Relaxed crystal structures

NaFe3O2N2 (R-3m), relaxed in r2SCAN:
{"group": "R-3m", "cell": {"a": 2.994, "c": 30.855}, "sites": [["Na", "3a", 0, 0, 0], ["Fe", "3b", 0, 0, 0.5], ["Fe", "6c", 0, 0, 0.2467], ["N", "6c", 0, 0, 0.127], ["O", "6c", 0, 0, 0.3848]]}

Na2Mn5As4 (R-3m), relaxed in r2SCAN:
{"group": "R-3m", "cell": {"a": 4.255, "c": 42.623}, "sites": [["Na", "6c", 0, 0, 0.1448], ["Mn", "3a", 0, 0, 0], ["Mn", "6c", 0, 0, 0.2801], ["Mn", "6c", 0, 0, 0.4271], ["As", "6c", 0, 0, 0.3679], ["As", "6c", 0, 0, 0.2204]]}

Na2Mn5Sb4 (R-3m), relaxed in r2SCAN:
{"group": "R-3m", "cell": {"a": 4.548, "c": 45.716}, "sites": [["Na", "6c", 0, 0, 0.1456], ["Mn", "3a", 0, 0, 0], ["Mn", "6c", 0, 0, 0.2789], ["Mn", "6c", 0, 0, 0.4273], ["Sb", "6c", 0, 0, 0.3675], ["Sb", "6c", 0, 0, 0.2191]]}

NaMn3ZnAs3 (R-3m), relaxed in r2SCAN:
{"group": "R-3m", "cell": {"a": 4.15, "c": 62.342}, "sites": [["Na", "6c", 0, 0, 0.1018], ["Zn", "6c", 0, 0, 0.4585], ["Mn", "3a", 0, 0, 0], ["Mn", "6c", 0, 0, 0.3707], ["Mn", "6c", 0, 0, 0.2688], ["Mn", "3b", 0, 0, 0.5], ["As", "6c", 0, 0, 0.3095], ["As", "6c", 0, 0, 0.4118], ["As", "6c", 0, 0, 0.1944]]}

Na2Ti3Cl8 (R-3m), relaxed in r2SCAN:
{"group": "R-3m", "cell": {"a": 7.37, "c": 19.705}, "sites": [["Na", "6c", 0, 0, 0.1594], ["Ti", "9e", 0.5, 0, 0], ["Cl", "6c", 0, 0, 0.405], ["Cl", "18h", 0.8268, 0.1732, 0.0733]]}
